Relaxed surfaces of Mn4Ir7Ge6 (Im-3m)

Miller indices refer to the conventional cell with roughly a = 8.0 Å. A slab's termination, or an adsorbate's site, needn't be the most stable one. Unless it was free, the lattice is the bulk crystal's, which may come from another functional.

A (211) slab with H added as an adsorbate (18 Ge, 1 H, 21 Ir and 12 Mn atoms, net moment 0.5 μB), relaxed in RPBE with the first 33 atoms held:
52
Lattice="7.0289 0 0 0 11.4744 0 0 0 24.2637" pbc="T T F"
Ge 3.97 5.803 6.218
Mn 3.653 3.074 6.283
Ge 6.196 1.9 6.484
Ge 6.046 9.516 6.547
Ir 6.026 4.335 6.988
Ir 6.079 7.065 6.955
Mn 1.363 5.698 7.302
Ir 1.217 2.842 7.465
Ir 4.917 0.014 7.562
Ir 1.069 8.615 7.64
Mn 0.859 11.424 7.679
Ir 3.474 7.188 8.339
Ge 3.253 9.74 8.402
Ge 3.224 1.645 8.522
Ir 3.528 4.322 8.498
Ge 5.544 5.759 8.964
Mn 5.801 2.792 9.226
Mn 5.829 8.663 9.209
Ge 6.103 0.004 9.68
Ge 1.435 3.971 9.835
Ge 1.48 7.482 9.876
Ir 1.155 1.464 10.012
Ir 1.211 10.026 10.057
Ir 3.524 2.77 10.882
Ir 0.009 5.747 10.882
Mn 3.524 5.796 10.882
Ir 3.524 8.679 10.882
Mn 3.524 11.451 10.882
Ir 5.836 10.026 11.706
Ir 5.892 1.464 11.751
Ge 5.612 3.971 11.928
Ge 5.567 7.482 11.887
Ge 0.944 0.004 12.084
Mn 1.208 2.841 12.489
Mn 1.229 8.692 12.57
Ge 1.508 5.766 12.797
Ge 3.806 1.64 13.224
Ir 3.53 4.325 13.255
Ir 3.57 7.185 13.411
Ge 3.804 9.729 13.362
Ir 5.984 8.617 14.123
Mn 6.178 11.4 14.086
Ir 2.134 11.453 14.195
Ir 5.771 2.773 14.4
Mn 5.7 5.72 14.411
Ir 1.04 4.322 14.767
Ir 0.973 7.068 14.801
Ge 0.886 1.881 15.199
Ge 0.987 9.507 15.257
Mn 3.311 3.058 15.488
Ge 3.07 5.799 15.532
H 5.282 3.041 15.951

A (211) slab with H added as an adsorbate (18 Ge, 1 H, 21 Ir and 12 Mn atoms, net moment 0.3 μB), relaxed in RPBE with the first 33 atoms held:
52
Lattice="7.0289 0 0 0 11.4744 0 0 0 24.2637" pbc="T T F"
Ge 3.97 5.803 6.218
Mn 3.653 3.074 6.283
Ge 6.196 1.9 6.484
Ge 6.046 9.516 6.547
Ir 6.026 4.335 6.988
Ir 6.079 7.065 6.955
Mn 1.363 5.698 7.302
Ir 1.217 2.842 7.465
Ir 4.917 0.014 7.562
Ir 1.069 8.615 7.64
Mn 0.859 11.424 7.679
Ir 3.474 7.188 8.339
Ge 3.253 9.74 8.402
Ge 3.224 1.645 8.522
Ir 3.528 4.322 8.498
Ge 5.544 5.759 8.964
Mn 5.801 2.792 9.226
Mn 5.829 8.663 9.209
Ge 6.103 0.004 9.68
Ge 1.435 3.971 9.835
Ge 1.48 7.482 9.876
Ir 1.155 1.464 10.012
Ir 1.211 10.026 10.057
Ir 3.524 2.77 10.882
Ir 0.009 5.747 10.882
Mn 3.524 5.796 10.882
Ir 3.524 8.679 10.882
Mn 3.524 11.451 10.882
Ir 5.836 10.026 11.706
Ir 5.892 1.464 11.751
Ge 5.612 3.971 11.928
Ge 5.567 7.482 11.887
Ge 0.944 0.004 12.084
Mn 1.252 2.766 12.541
Mn 1.2 8.629 12.515
Ge 1.479 5.741 12.828
Ge 3.829 1.636 13.227
Ir 3.516 4.304 13.261
Ir 3.527 7.169 13.384
Ge 3.781 9.723 13.354
Ir 5.946 8.677 14.148
Mn 6.178 11.435 14.084
Ir 2.15 0.029 14.193
Ir 5.811 2.827 14.309
Mn 5.682 5.613 14.403
Ir 1.027 4.265 14.772
Ir 1.001 7.075 14.868
Ge 1.04 9.524 15.147
Ge 0.822 1.861 15.3
H 6.311 7.306 15.362
Mn 3.376 3.031 15.478
Ge 3.07 5.78 15.51

A (211) slab with H added as an adsorbate (18 Ge, 1 H, 21 Ir and 12 Mn atoms, net moment 0.5 μB), relaxed in RPBE with the first 33 atoms held:
52
Lattice="7.0289 0 0 0 11.4744 0 0 0 24.2637" pbc="T T F"
Ge 3.97 5.803 6.218
Mn 3.653 3.074 6.283
Ge 6.196 1.9 6.484
Ge 6.046 9.516 6.547
Ir 6.026 4.335 6.988
Ir 6.079 7.065 6.955
Mn 1.363 5.698 7.302
Ir 1.217 2.842 7.465
Ir 4.917 0.014 7.562
Ir 1.069 8.615 7.64
Mn 0.859 11.424 7.679
Ir 3.474 7.188 8.339
Ge 3.253 9.74 8.402
Ge 3.224 1.645 8.522
Ir 3.528 4.322 8.498
Ge 5.544 5.759 8.964
Mn 5.801 2.792 9.226
Mn 5.829 8.663 9.209
Ge 6.103 0.004 9.68
Ge 1.435 3.971 9.835
Ge 1.48 7.482 9.876
Ir 1.155 1.464 10.012
Ir 1.211 10.026 10.057
Ir 3.524 2.77 10.882
Ir 0.009 5.747 10.882
Mn 3.524 5.796 10.882
Ir 3.524 8.679 10.882
Mn 3.524 11.451 10.882
Ir 5.836 10.026 11.706
Ir 5.892 1.464 11.751
Ge 5.612 3.971 11.928
Ge 5.567 7.482 11.887
Ge 0.944 0.004 12.084
Mn 1.198 8.575 12.454
Mn 1.248 2.755 12.564
Ge 1.488 5.708 12.795
Ge 3.824 1.654 13.227
Ir 3.528 4.315 13.28
Ir 3.516 7.164 13.346
Ge 3.755 9.742 13.337
Mn 6.152 11.469 14.087
Ir 2.135 0.063 14.202
Ir 5.895 8.684 14.226
Ir 5.813 2.84 14.309
Mn 5.675 5.72 14.431
Ir 1.003 4.329 14.777
Ir 0.979 7.106 14.752
Ge 0.992 9.55 15.109
Ge 0.823 1.907 15.324
Mn 3.363 3.049 15.478
Ge 3.044 5.812 15.521
H 5.273 8.432 15.68

A (211) slab with OH added as an adsorbate (18 Ge, 1 H, 21 Ir, 12 Mn and 1 O atoms, net moment 0.9 μB), relaxed in RPBE with the first 33 atoms held:
53
Lattice="7.0289 0 0 0 11.4744 0 0 0 24.2637" pbc="T T F"
Ge 3.97 5.803 6.218
Mn 3.653 3.074 6.283
Ge 6.196 1.9 6.484
Ge 6.046 9.516 6.547
Ir 6.026 4.335 6.988
Ir 6.079 7.065 6.955
Mn 1.363 5.698 7.302
Ir 1.217 2.842 7.465
Ir 4.917 0.014 7.562
Ir 1.069 8.615 7.64
Mn 0.859 11.424 7.679
Ir 3.474 7.188 8.339
Ge 3.253 9.74 8.402
Ge 3.224 1.645 8.522
Ir 3.528 4.322 8.498
Ge 5.544 5.759 8.964
Mn 5.801 2.792 9.226
Mn 5.829 8.663 9.209
Ge 6.103 0.004 9.68
Ge 1.435 3.971 9.835
Ge 1.48 7.482 9.876
Ir 1.155 1.464 10.012
Ir 1.211 10.026 10.057
Ir 3.524 2.77 10.882
Ir 0.009 5.747 10.882
Mn 3.524 5.796 10.882
Ir 3.524 8.679 10.882
Mn 3.524 11.451 10.882
Ir 5.836 10.026 11.706
Ir 5.892 1.464 11.751
Ge 5.612 3.971 11.928
Ge 5.567 7.482 11.887
Ge 0.944 0.004 12.084
Mn 1.252 2.841 12.487
Mn 1.232 8.676 12.559
Ge 1.535 5.735 12.798
Ge 3.799 1.673 13.318
Ir 3.537 4.254 13.337
Ir 3.576 7.177 13.39
Ge 3.809 9.719 13.363
Ir 6 8.618 14.12
Mn 6.177 11.426 14.076
Ir 2.133 11.431 14.192
Ir 5.891 2.852 14.254
Mn 5.727 5.682 14.421
Ir 1.047 4.33 14.791
Ir 0.97 7.043 14.814
Ge 0.946 1.9 15.164
Ge 1.009 9.485 15.236
Ge 3.093 5.856 15.511
Mn 3.984 3.495 15.837
O 4.133 2.716 17.474
H 5.002 2.59 17.887

A (211) slab with OH added as an adsorbate (18 Ge, 1 H, 21 Ir, 12 Mn and 1 O atoms, net moment 0.8 μB), relaxed in RPBE with the first 33 atoms held:
53
Lattice="7.0289 0 0 0 11.4744 0 0 0 24.2637" pbc="T T F"
Ge 3.97 5.803 6.218
Mn 3.653 3.074 6.283
Ge 6.196 1.9 6.484
Ge 6.046 9.516 6.547
Ir 6.026 4.335 6.988
Ir 6.079 7.065 6.955
Mn 1.363 5.698 7.302
Ir 1.217 2.842 7.465
Ir 4.917 0.014 7.562
Ir 1.069 8.615 7.64
Mn 0.859 11.424 7.679
Ir 3.474 7.188 8.339
Ge 3.253 9.74 8.402
Ge 3.224 1.645 8.522
Ir 3.528 4.322 8.498
Ge 5.544 5.759 8.964
Mn 5.801 2.792 9.226
Mn 5.829 8.663 9.209
Ge 6.103 0.004 9.68
Ge 1.435 3.971 9.835
Ge 1.48 7.482 9.876
Ir 1.155 1.464 10.012
Ir 1.211 10.026 10.057
Ir 3.524 2.77 10.882
Ir 0.009 5.747 10.882
Mn 3.524 5.796 10.882
Ir 3.524 8.679 10.882
Mn 3.524 11.451 10.882
Ir 5.836 10.026 11.706
Ir 5.892 1.464 11.751
Ge 5.612 3.971 11.928
Ge 5.567 7.482 11.887
Ge 0.944 0.004 12.084
Mn 1.169 2.876 12.5
Mn 1.245 8.721 12.583
Ge 1.521 5.779 12.796
Ge 3.792 1.68 13.251
Ir 3.549 4.324 13.286
Ir 3.56 7.198 13.39
Ge 3.818 9.735 13.363
Ir 5.995 8.629 14.122
Mn 6.205 11.415 14.077
Ir 2.142 11.437 14.183
Ir 5.875 2.764 14.289
Mn 5.702 5.765 14.372
Ir 1.077 4.371 14.792
Ir 0.974 7.081 14.807
Ge 1.019 1.925 15.154
Ge 0.99 9.513 15.269
Ge 3.099 5.904 15.557
Mn 3.347 3.269 15.652
O 5.081 2.737 16.394
H 5.573 3.424 16.875

A (211) slab (18 Ge, 21 Ir and 12 Mn atoms, net moment 0.5 μB), relaxed in RPBE with the first 33 atoms held:
51
Lattice="7.0289 0 0 0 11.4744 0 0 0 24.2637" pbc="T T F"
Ge 3.97 5.803 6.218
Mn 3.653 3.074 6.283
Ge 6.196 1.9 6.484
Ge 6.046 9.516 6.547
Ir 6.026 4.335 6.988
Ir 6.079 7.065 6.955
Mn 1.363 5.698 7.302
Ir 1.217 2.842 7.465
Ir 4.917 0.014 7.562
Ir 1.069 8.615 7.64
Mn 0.859 11.424 7.679
Ir 3.474 7.188 8.339
Ge 3.253 9.74 8.402
Ge 3.224 1.645 8.522
Ir 3.528 4.322 8.498
Ge 5.544 5.759 8.964
Mn 5.801 2.792 9.226
Mn 5.829 8.663 9.209
Ge 6.103 0.004 9.68
Ge 1.435 3.971 9.835
Ge 1.48 7.482 9.876
Ir 1.155 1.464 10.012
Ir 1.211 10.026 10.057
Ir 3.524 2.77 10.882
Ir 0.009 5.747 10.882
Mn 3.524 5.796 10.882
Ir 3.524 8.679 10.882
Mn 3.524 11.451 10.882
Ir 5.836 10.026 11.706
Ir 5.892 1.464 11.751
Ge 5.612 3.971 11.928
Ge 5.567 7.482 11.887
Ge 0.944 0.004 12.084
Mn 1.244 2.795 12.535
Mn 1.221 8.662 12.553
Ge 1.502 5.758 12.802
Ge 3.823 1.644 13.242
Ir 3.521 4.323 13.266
Ir 3.573 7.186 13.423
Ge 3.796 9.738 13.362
Ir 5.979 8.609 14.122
Mn 6.191 11.422 14.086
Ir 2.13 0.008 14.203
Ir 5.83 2.842 14.299
Mn 5.684 5.699 14.468
Ir 1.021 4.333 14.776
Ir 0.969 7.063 14.813
Ge 1.002 9.512 15.218
Ge 0.854 1.899 15.28
Mn 3.395 3.072 15.48
Ge 3.081 5.801 15.544
